Relaxed structures: I4/mmm NbPd3(001) on Fm-3m MgO(100)

5 cells of NbPd3(001) on 9 of MgO(100), with [2-10] along [011]; the film is strained by +1.9% and +1.9% in the plane and −1.8% along its normal. The learned potential PET-MAD placed the film on the substrate, for up to three pairs of terminations. DFT then relaxed up to 6 Å on each side of the interface, with the rest of the substrate held and the rest of the film rigid, and the same atoms of each slab alone.

The interface (81 Mg, 15 Nb, 81 O and 45 Pd atoms), relaxed in r2SCAN+rVV10:
222
Lattice="8.8772 0 0 0 8.8772 0 0 0 43.2" pbc="T T F"
Mg 2.956 0 7.04
Mg 5.915 0 7.04
Mg 8.875 0 7.04
O 1.477 1.479 7.024
O 4.436 1.479 7.024
O 7.396 1.479 7.024
Mg 2.956 2.959 7.04
Mg 5.915 2.959 7.04
Mg 8.875 2.959 7.04
O 1.477 4.438 7.024
O 4.436 4.438 7.024
O 7.396 4.438 7.024
Mg 2.956 5.918 7.04
Mg 5.915 5.918 7.04
Mg 8.875 5.918 7.04
O 1.477 7.397 7.024
O 4.436 7.397 7.024
O 7.396 7.397 7.024
O 2.956 -0.001 9.147
O 5.915 -0.001 9.147
O 8.874 -0.001 9.147
Mg 1.477 1.479 9.128
Mg 4.436 1.479 9.128
Mg 7.395 1.479 9.128
O 2.956 2.958 9.147
O 5.915 2.958 9.147
O 8.874 2.958 9.147
Mg 1.477 4.439 9.128
Mg 4.436 4.439 9.128
Mg 7.395 4.439 9.128
O 2.956 5.918 9.147
O 5.915 5.918 9.147
O 8.874 5.918 9.147
Mg 1.477 7.397 9.128
Mg 4.436 7.397 9.128
Mg 7.395 7.397 9.128
Mg 2.957 0 11.223
Mg 5.916 0 11.223
Mg 8.875 0 11.223
O 1.478 1.479 11.24
O 4.437 1.479 11.24
O 7.396 1.479 11.24
Mg 2.957 2.959 11.223
Mg 5.916 2.959 11.223
Mg 8.875 2.959 11.223
O 1.478 4.438 11.24
O 4.437 4.438 11.24
O 7.396 4.438 11.24
Mg 2.957 5.918 11.223
Mg 5.916 5.918 11.223
Mg 8.875 5.918 11.223
O 1.478 7.397 11.24
O 4.437 7.397 11.24
O 7.396 7.397 11.24
O 0 0 13.323
O 2.959 0 13.323
O 5.918 0 13.323
Mg 1.48 1.48 13.323
Mg 4.439 1.48 13.323
Mg 7.398 1.48 13.323
O 0 2.959 13.323
O 2.959 2.959 13.323
O 5.918 2.959 13.323
Mg 1.48 4.439 13.323
Mg 4.439 4.439 13.323
Mg 7.398 4.439 13.323
O 0 5.918 13.323
O 2.959 5.918 13.323
O 5.918 5.918 13.323
Mg 1.48 7.398 13.323
Mg 4.439 7.398 13.323
Mg 7.398 7.398 13.323
Mg 0 0 15.415
Mg 2.959 0 15.415
Mg 5.918 0 15.415
O 1.48 1.48 15.415
O 4.439 1.48 15.415
O 7.398 1.48 15.415
Mg 0 2.959 15.415
Mg 2.959 2.959 15.415
Mg 5.918 2.959 15.415
O 1.48 4.439 15.415
O 4.439 4.439 15.415
O 7.398 4.439 15.415
Mg 0 5.918 15.415
Mg 2.959 5.918 15.415
Mg 5.918 5.918 15.415
O 1.48 7.398 15.415
O 4.439 7.398 15.415
O 7.398 7.398 15.415
O 0 0 17.508
O 2.959 0 17.508
O 5.918 0 17.508
Mg 1.48 1.48 17.508
Mg 4.439 1.48 17.508
Mg 7.398 1.48 17.508
O 0 2.959 17.508
O 2.959 2.959 17.508
O 5.918 2.959 17.508
Mg 1.48 4.439 17.508
Mg 4.439 4.439 17.508
Mg 7.398 4.439 17.508
O 0 5.918 17.508
O 2.959 5.918 17.508
O 5.918 5.918 17.508
Mg 1.48 7.398 17.508
Mg 4.439 7.398 17.508
Mg 7.398 7.398 17.508
Mg 0.003 0 19.604
O 1.476 1.476 19.614
O 4.434 1.47 19.613
O 7.411 1.481 19.601
Mg 2.965 2.943 19.614
Mg 0.01 2.956 19.604
Mg 5.916 2.954 19.613
O 1.481 4.43 19.61
O 4.432 4.43 19.611
O 7.411 4.431 19.612
Mg -0.001 5.911 19.609
Mg 2.957 5.912 19.611
Mg 5.917 5.914 19.605
O 1.469 7.39 19.61
O 4.426 7.395 19.608
O 7.409 7.397 19.605
Mg 2.951 8.874 19.614
Mg 5.914 8.874 19.608
O 5.915 5.919 21.642
O 5.942 0.025 21.696
Mg 4.46 1.446 21.733
Mg 1.482 1.467 21.739
Mg 7.396 1.489 21.657
O 2.958 2.942 21.727
O 5.946 2.917 21.714
Mg 1.504 4.425 21.683
Mg 4.445 4.423 21.708
Mg 7.401 4.427 21.712
Mg 1.458 7.374 21.694
Mg 4.416 7.393 21.703
Mg 7.387 7.408 21.692
O 2.91 8.838 21.72
O 8.866 0.013 21.751
O 0.025 2.957 21.765
O 0.047 5.901 21.761
O 2.903 5.902 21.755
O 4.488 4.438 23.701
O 7.402 4.444 23.707
Mg 5.901 5.943 23.708
O 4.397 7.392 23.703
O 7.357 7.429 23.681
O 1.47 1.442 23.787
O 4.465 1.369 23.797
Mg 8.811 0.027 23.897
Mg 3.103 2.835 23.857
Mg 0.063 3.015 23.922
Mg 5.903 3.031 23.944
Mg 8.694 5.935 23.942
Mg 2.93 8.835 23.866
Mg 5.874 8.787 23.916
Mg 3.086 5.881 23.995
O 1.305 7.364 24.216
O 7.467 1.603 24.274
O 1.7 4.276 24.264
Pd 1.672 1.151 26.338
Nb 7.404 1.839 26.398
Nb 2.054 4.123 26.366
Nb 0.954 7.32 26.376
Pd 6.804 8.117 26.526
Pd 4.947 2.961 26.588
Pd 8.444 4.864 26.554
Nb 4.294 0.348 26.676
Pd 3.374 6.42 26.662
Nb 5.868 5.47 26.878
Pd 0.562 2.908 28.325
Pd 8.637 0.265 28.351
Pd 3.191 2.042 28.477
Pd 6.827 3.731 28.529
Pd 1.452 5.605 28.536
Pd 7.722 6.525 28.549
Pd 2.372 8.279 28.469
Pd 5.948 1.125 28.57
Pd 4.075 4.642 28.587
Pd 5.038 7.382 28.556
Nb 1.453 1.156 30.425
Pd 2.3 3.773 30.45
Pd 5.92 5.562 30.43
Pd 4.114 0.267 30.465
Pd 7.736 2 30.453
Nb 4.999 2.892 30.49
Nb 8.575 4.668 30.455
Nb 3.236 6.483 30.485
Pd 0.603 7.393 30.457
Nb 6.851 8.238 30.488
Pd 8.574 0.249 32.395
Pd 5.91 1.136 32.396
Pd 3.248 2.025 32.395
Pd 0.584 2.912 32.396
Pd 6.798 3.8 32.395
Pd 4.134 4.687 32.396
Pd 1.472 5.575 32.395
Pd 7.685 6.463 32.396
Pd 5.023 7.351 32.395
Pd 2.359 8.238 32.396
Nb 4.139 0.253 34.398
Pd 1.469 1.137 34.37
Nb 7.69 2.029 34.398
Pd 5.02 2.912 34.37
Nb 2.364 3.804 34.398
Pd 8.571 4.688 34.37
Nb 5.914 5.58 34.398
Pd 3.245 6.463 34.37
Nb 0.588 7.355 34.398
Pd 6.796 8.238 34.37
Pd 8.574 0.249 36.196
Pd 5.912 1.137 36.196
Pd 3.248 2.025 36.196
Pd 0.585 2.913 36.196
Pd 6.798 3.8 36.196
Pd 4.136 4.688 36.196
Pd 1.472 5.575 36.196
Pd 7.687 6.464 36.196
Pd 5.023 7.351 36.196
Pd 2.361 8.239 36.196

The strained slab of I4/mmm NbPd3(001) alone (15 Nb and 45 Pd atoms), relaxed in r2SCAN+rVV10:
60
Lattice="8.8772 0 0 0 8.8772 0 0 0 23.04" pbc="T T F"
Pd 1.474 0.928 6.694
Pd 5.025 2.7 6.694
Pd 8.577 4.479 6.695
Pd 3.249 6.255 6.694
Pd 6.8 8.028 6.695
Nb 4.145 0.042 6.764
Nb 7.695 1.816 6.765
Nb 2.368 3.591 6.764
Nb 5.921 5.37 6.765
Nb 0.595 7.142 6.764
Pd 8.58 0.04 8.637
Pd 5.917 0.928 8.637
Pd 3.253 1.816 8.637
Pd 0.591 2.704 8.636
Pd 6.804 3.591 8.636
Pd 4.142 4.479 8.635
Pd 1.479 5.367 8.637
Pd 7.693 6.255 8.637
Pd 5.028 7.142 8.637
Pd 2.366 8.031 8.637
Pd 4.141 0.04 10.605
Nb 1.478 0.928 10.633
Pd 7.692 1.816 10.605
Nb 5.029 2.704 10.633
Pd 2.366 3.591 10.605
Nb 8.58 4.479 10.633
Pd 5.917 5.366 10.605
Nb 3.254 6.255 10.633
Pd 0.591 7.142 10.605
Nb 6.805 8.03 10.633
Pd 8.581 0.041 12.547
Pd 5.917 0.928 12.547
Pd 3.254 1.816 12.547
Pd 0.59 2.703 12.547
Pd 6.805 3.591 12.547
Pd 4.141 4.479 12.547
Pd 1.479 5.367 12.547
Pd 7.692 6.254 12.547
Pd 5.03 7.142 12.547
Pd 2.366 8.03 12.547
Nb 4.146 0.045 14.549
Pd 1.476 0.928 14.522
Nb 7.697 1.82 14.549
Pd 5.027 2.704 14.522
Nb 2.37 3.596 14.549
Pd 8.578 4.479 14.522
Nb 5.921 5.371 14.549
Pd 3.252 6.254 14.522
Nb 0.595 7.147 14.549
Pd 6.802 8.03 14.522
Pd 8.581 0.041 16.347
Pd 5.918 0.929 16.347
Pd 3.255 1.816 16.347
Pd 0.592 2.704 16.347
Pd 6.805 3.592 16.347
Pd 4.143 4.48 16.347
Pd 1.479 5.367 16.347
Pd 7.694 6.255 16.347
Pd 5.03 7.143 16.347
Pd 2.368 8.031 16.347

The interface (81 Mg, 15 Nb, 81 O and 45 Pd atoms), relaxed in r2SCAN+rVV10:
222
Lattice="8.8772 0 0 0 8.8772 0 0 0 43.2" pbc="T T F"
O 1.477 1.479 7.039
O 4.436 1.479 7.039
O 7.396 1.479 7.039
O 1.477 4.438 7.039
O 4.436 4.438 7.039
O 7.396 4.438 7.039
O 1.477 7.397 7.039
O 4.436 7.397 7.039
O 7.396 7.397 7.039
Mg 2.956 0 7.055
Mg 5.915 0 7.055
Mg 8.875 0 7.055
Mg 2.956 2.959 7.055
Mg 5.915 2.959 7.055
Mg 8.875 2.959 7.055
Mg 2.956 5.918 7.055
Mg 5.915 5.918 7.055
Mg 8.875 5.918 7.055
Mg 1.477 1.479 9.143
Mg 4.436 1.479 9.143
Mg 7.395 1.479 9.143
Mg 1.477 4.439 9.143
Mg 4.436 4.439 9.143
Mg 7.395 4.439 9.143
Mg 1.477 7.397 9.143
Mg 4.436 7.397 9.143
Mg 7.395 7.397 9.143
O 2.956 -0.001 9.162
O 5.915 -0.001 9.162
O 8.874 -0.001 9.162
O 2.956 2.958 9.162
O 5.915 2.958 9.162
O 8.874 2.958 9.162
O 2.956 5.918 9.162
O 5.915 5.918 9.162
O 8.874 5.918 9.162
Mg 2.957 0 11.238
Mg 5.916 0 11.238
Mg 8.875 0 11.238
Mg 2.957 2.959 11.238
Mg 5.916 2.959 11.238
Mg 8.875 2.959 11.238
Mg 2.957 5.918 11.238
Mg 5.916 5.918 11.238
Mg 8.875 5.918 11.238
O 1.478 1.479 11.255
O 4.437 1.479 11.255
O 7.396 1.479 11.255
O 1.478 4.438 11.255
O 4.437 4.438 11.255
O 7.396 4.438 11.255
O 1.478 7.397 11.255
O 4.437 7.397 11.255
O 7.396 7.397 11.255
O 0 0 13.338
O 2.959 0 13.338
O 5.918 0 13.338
Mg 1.48 1.48 13.338
Mg 4.439 1.48 13.338
Mg 7.398 1.48 13.338
O 0 2.959 13.338
O 2.959 2.959 13.338
O 5.918 2.959 13.338
Mg 1.48 4.439 13.338
Mg 4.439 4.439 13.338
Mg 7.398 4.439 13.338
O 0 5.918 13.338
O 2.959 5.918 13.338
O 5.918 5.918 13.338
Mg 1.48 7.398 13.338
Mg 4.439 7.398 13.338
Mg 7.398 7.398 13.338
Mg 0 0 15.43
Mg 2.959 0 15.43
Mg 5.918 0 15.43
O 1.48 1.48 15.43
O 4.439 1.48 15.43
O 7.398 1.48 15.43
Mg 0 2.959 15.43
Mg 2.959 2.959 15.43
Mg 5.918 2.959 15.43
O 1.48 4.439 15.43
O 4.439 4.439 15.43
O 7.398 4.439 15.43
Mg 0 5.918 15.43
Mg 2.959 5.918 15.43
Mg 5.918 5.918 15.43
O 1.48 7.398 15.43
O 4.439 7.398 15.43
O 7.398 7.398 15.43
O 0 0 17.523
O 2.959 0 17.523
O 5.918 0 17.523
Mg 1.48 1.48 17.523
Mg 4.439 1.48 17.523
Mg 7.398 1.48 17.523
O 0 2.959 17.523
O 2.959 2.959 17.523
O 5.918 2.959 17.523
Mg 1.48 4.439 17.523
Mg 4.439 4.439 17.523
Mg 7.398 4.439 17.523
O 0 5.918 17.523
O 2.959 5.918 17.523
O 5.918 5.918 17.523
Mg 1.48 7.398 17.523
Mg 4.439 7.398 17.523
Mg 7.398 7.398 17.523
Mg 2.96 0.003 19.624
Mg 5.918 -0.001 19.623
O 1.481 1.477 19.624
O 4.442 1.478 19.624
O 7.397 1.475 19.624
Mg -0.001 2.955 19.623
Mg 2.963 2.958 19.623
Mg 5.92 2.957 19.625
O 1.48 4.439 19.621
O 4.441 4.439 19.623
O 7.395 4.437 19.624
Mg 2.96 5.922 19.622
Mg 5.916 5.918 19.624
Mg 8.874 5.919 19.623
O 1.479 7.401 19.623
O 4.439 7.402 19.623
O 7.393 7.398 19.624
Mg 8.876 8.875 19.625
O 2.965 0.01 21.737
Mg 1.485 1.476 21.726
Mg 4.448 1.483 21.73
Mg 7.403 1.468 21.73
O 8.876 2.947 21.716
O 2.973 2.957 21.717
O 5.926 2.95 21.736
Mg 1.48 4.441 21.708
Mg 4.444 4.441 21.725
Mg 7.393 4.432 21.725
O 2.962 5.932 21.715
O 5.908 5.92 21.733
O 8.865 5.921 21.714
Mg 1.476 7.405 21.725
Mg 4.432 7.407 21.729
Mg 7.386 7.39 21.728
O 5.916 8.875 21.742
O 8.872 8.87 21.734
O 1.496 1.492 23.834
Mg 0.036 2.952 23.809
Mg 2.972 2.998 23.811
O 1.482 4.447 23.758
O 4.434 4.449 23.831
O 7.404 4.419 23.828
Mg 2.927 5.935 23.808
Mg 8.864 5.89 23.806
O 1.464 7.4 23.828
Mg 2.951 0.035 23.873
O 7.424 1.445 23.862
O 4.467 1.5 23.871
Mg 5.955 2.954 23.868
Mg 5.885 5.903 23.86
O 4.41 7.422 23.865
O 7.365 7.366 23.855
Mg 0.001 8.845 23.856
Mg 5.918 8.866 23.861
Pd 7.627 0.844 26.376
Pd 4.91 1.661 26.355
Pd 6.812 7.011 26.382
Pd 4.102 7.82 26.359
Pd 2.261 2.523 26.496
Pd 8.495 3.475 26.524
Pd 5.853 4.341 26.454
Pd 3.202 5.176 26.509
Pd 0.561 6.106 26.535
Pd 1.421 8.751 26.452
Nb 5.854 8.773 28.216
Pd 3.221 0.726 28.259
Nb 0.498 1.647 28.296
Pd 6.685 2.531 28.266
Nb 4.087 3.398 28.287
Pd 1.423 4.311 28.307
Nb 7.611 5.25 28.305
Pd 5.011 6.132 28.265
Nb 2.349 7.001 28.294
Pd 8.5 7.931 28.271
Pd 7.619 0.783 30.272
Pd 4.961 1.651 30.273
Pd 2.306 2.536 30.267
Pd 8.506 3.438 30.265
Pd 5.852 4.327 30.267
Pd 3.204 5.211 30.264
Pd 0.532 6.112 30.263
Pd 6.748 7.002 30.272
Pd 4.093 7.873 30.273
Pd 1.42 8.763 30.267
Nb 3.189 0.775 32.18
Pd 0.533 1.662 32.217
Nb 6.74 2.55 32.18
Pd 4.084 3.438 32.217
Nb 1.414 4.326 32.18
Pd 7.634 5.213 32.217
Nb 4.965 6.101 32.18
Pd 2.308 6.989 32.217
Nb 8.516 7.877 32.18
Pd 5.859 8.764 32.217
Pd 7.635 0.775 34.183
Pd 4.971 1.662 34.183
Pd 2.309 2.55 34.183
Pd 8.522 3.437 34.183
Pd 5.86 4.325 34.183
Pd 3.196 5.213 34.183
Pd 0.533 6.101 34.183
Pd 6.747 6.988 34.183
Pd 4.084 7.876 34.183
Pd 1.421 8.764 34.183
Nb 0.534 1.663 36.043
Nb 4.085 3.438 36.043
Nb 7.636 5.214 36.043
Nb 2.309 6.989 36.043
Nb 5.86 8.765 36.043
Pd 3.194 0.776 36.111
Pd 6.744 2.551 36.111
Pd 1.418 4.327 36.111
Pd 4.969 6.102 36.111
Pd 8.52 7.877 36.111

The strained slab of I4/mmm NbPd3(001) alone (15 Nb and 45 Pd atoms), relaxed in r2SCAN+rVV10:
60
Lattice="8.8772 0 0 0 8.8772 0 0 0 23.04" pbc="T T F"
Pd 7.629 0.768 6.703
Pd 4.966 1.656 6.703
Pd 2.303 2.544 6.703
Pd 8.517 3.432 6.703
Pd 5.854 4.32 6.703
Pd 3.19 5.207 6.703
Pd 0.528 6.095 6.703
Pd 6.741 6.983 6.703
Pd 4.078 7.87 6.703
Pd 1.415 8.758 6.703
Pd 3.191 0.768 8.507
Nb 0.528 1.657 8.52
Pd 6.741 2.544 8.507
Nb 4.079 3.432 8.519
Pd 1.415 4.319 8.507
Nb 7.629 5.208 8.52
Pd 4.966 6.095 8.507
Nb 2.303 6.983 8.52
Pd 8.517 7.87 8.507
Nb 5.854 8.758 8.52
Pd 7.629 0.769 10.504
Pd 4.966 1.656 10.504
Pd 2.303 2.544 10.504
Pd 8.517 3.431 10.504
Pd 5.854 4.32 10.504
Pd 3.19 5.207 10.504
Pd 0.528 6.095 10.504
Pd 6.741 6.982 10.504
Pd 4.078 7.871 10.504
Pd 1.415 8.758 10.504
Nb 3.187 0.768 12.414
Nb 6.738 2.544 12.414
Nb 1.412 4.319 12.414
Nb 4.963 6.095 12.414
Nb 8.514 7.87 12.414
Pd 0.531 1.656 12.451
Pd 4.082 3.431 12.451
Pd 7.632 5.207 12.451
Pd 2.306 6.982 12.451
Pd 5.857 8.758 12.451
Pd 7.633 0.768 14.417
Pd 4.97 1.655 14.417
Pd 2.307 2.544 14.417
Pd 8.52 3.431 14.417
Pd 5.858 4.319 14.417
Pd 3.194 5.206 14.417
Pd 0.531 6.094 14.417
Pd 6.745 6.981 14.417
Pd 4.082 7.87 14.417
Pd 1.419 8.757 14.417
Pd 3.192 0.769 16.345
Nb 0.532 1.657 16.276
Pd 6.742 2.545 16.345
Nb 4.083 3.432 16.276
Pd 1.416 4.32 16.345
Nb 7.634 5.207 16.276
Pd 4.967 6.096 16.345
Nb 2.307 6.983 16.276
Pd 8.518 7.871 16.345
Nb 5.858 8.758 16.276
